Relaxed point defects in Sr2PdAl3 (Cm)

Each is one defect in a periodic cell, named by the atoms that it adds and removes. Nearby atoms may have rearranged, and its site needn't be the most stable one. Unless it was free, the lattice is the bulk crystal's, which may come from another functional.

One Pd vacancy (Al24Pd7Sr16), relaxed in r2SCAN:
47
Lattice="-5.081 -8.6287 5.6757 -11.7122 0 -0.6921 23.4244 -17.2573 1.3842" pbc="T T T"
Sr -6.128 -2.141 -0.326
Sr 5.664 -10.775 0.369
Sr 5.664 -6.482 0.369
Al 8.248 -8.629 0.583
Sr 11.532 -8.629 0.705
Al -8.844 -4.299 0.731
Sr 17.297 -15.116 1.058
Al -2.952 -6.403 1.146
Al -2.995 -2.154 1.087
Al 2.869 -12.958 1.423
Al 2.932 -8.629 1.432
Al 8.717 -15.103 1.78
Al 8.76 -10.854 1.838
Al -4.699 -4.286 2.132
Al 14.477 -17.257 2.2
Al -4.747 -8.629 2.187
Al 1.18 -10.802 2.47
Al 1.18 -6.456 2.47
Al 7.014 -17.257 2.826
Al 7.013 -12.972 2.824
Pd -9.977 -8.629 3.005
Al 12.826 -19.48 3.079
Al 12.826 -15.034 3.079
Sr -7.476 -6.455 3.14
Pd -4.153 -10.81 3.378
Sr -1.619 -8.629 3.437
Pd -4.153 -6.447 3.378
Sr -1.568 -12.973 3.499
Pd 1.745 -12.972 3.718
Sr 4.236 -10.803 3.832
Sr 4.2 -15.156 3.861
Pd 7.595 -19.402 4.07
Sr 10.104 -17.257 4.141
Pd 7.595 -15.112 4.07
Sr 10.144 -21.542 4.191
Pd 13.457 -21.543 4.41
Sr 15.912 -19.359 4.553
Al -8.74 -12.93 5.329
Al -8.755 -8.629 5.329
Sr -5.325 -12.974 5.644
Al -2.884 -10.768 5.649
Sr -5.368 -8.629 5.65
Al -2.829 -15.107 5.675
Al 2.972 -21.585 6.021
Al 8.828 -23.746 6.342
Sr 6.387 -21.541 6.336
Al 8.883 -19.407 6.367
